Relaxed point defects in BaNiO2 (Cmcm)

Each is one defect in a periodic cell, named by the atoms that it adds and removes. Nearby atoms may have rearranged, and its site needn't be the most stable one. Unless it was free, the lattice is the bulk crystal's, which may come from another functional.

One interstitial Li atom (Ba16LiNi16O32, net moment 1 μB), relaxed in r2SCAN+U with the lattice free:
65
Lattice="-5.7347 -9.1968 -0.0176 -5.7541 9.2112 0.0011 -5.7094 0 -9.5742" pbc="T T T"
Ni -11.426 0.006 -9.555
Ni -8.568 -4.617 -9.536
Ni -8.576 4.589 -9.526
Ni -11.442 9.163 -9.548
Ba -14.28 -1.481 -8.431
O -15.917 0.707 -8.382
O -12.688 0.73 -8.374
Ba -11.441 3.194 -8.367
Ba -11.438 -6.01 -8.339
O -13.055 -3.895 -8.341
O -9.828 -3.903 -8.335
O -10.175 0.727 -8.328
O -6.943 0.695 -8.336
O -13.066 5.309 -8.321
O -9.838 5.324 -8.336
Ba -8.585 -1.489 -8.236
Ni -11.437 -0.06 -7.157
Ni -8.576 -4.637 -7.137
Ni -5.692 -0.018 -7.144
Ni -8.592 4.581 -7.132
Ba -14.273 1.368 -6.365
O -10.125 -0.86 -6.054
O -12.776 -0.817 -6.071
O -9.836 -5.395 -5.958
Ba -11.47 -3.16 -5.957
O -7.325 -5.367 -5.941
Ba -5.703 -3.178 -5.921
O -6.946 -0.72 -5.932
O -4.441 -0.707 -5.929
Ba -8.657 1.396 -5.88
O -9.86 3.887 -5.933
O -7.357 3.856 -5.913
Ni -11.504 0.031 -4.765
Ni -5.701 0.044 -4.756
Ni -8.596 -4.67 -4.746
Ni -8.611 4.641 -4.742
Li -8.663 -7.317 -3.561
O -9.86 -3.921 -3.562
O -7.358 -3.887 -3.557
Ba -8.664 -1.413 -3.606
O -6.984 0.743 -3.569
O -4.441 0.846 -3.567
Ba -11.425 3.194 -3.572
Ba -5.832 3.215 -3.588
O -9.863 5.408 -3.556
Ba -8.562 7.863 -3.587
O -10.182 0.848 -3.486
O -7.357 5.39 -3.549
O -12.887 0.965 -3.406
Ni -8.604 -4.651 -2.363
Ni -5.708 0.045 -2.371
Ni -11.51 0.083 -2.374
Ni -8.615 4.655 -2.356
O -7.342 -5.337 -1.151
O -4.114 -5.311 -1.172
Ba -5.714 -3.166 -1.235
O -10.23 -0.739 -1.22
O -6.963 -0.716 -1.195
O -4.456 -0.696 -1.182
O -1.249 -0.75 -1.161
Ba -8.625 1.427 -1.245
O -7.36 3.89 -1.176
Ba -5.75 6.032 -1.192
O -4.121 3.836 -1.138
Ba -2.815 1.379 -0.775
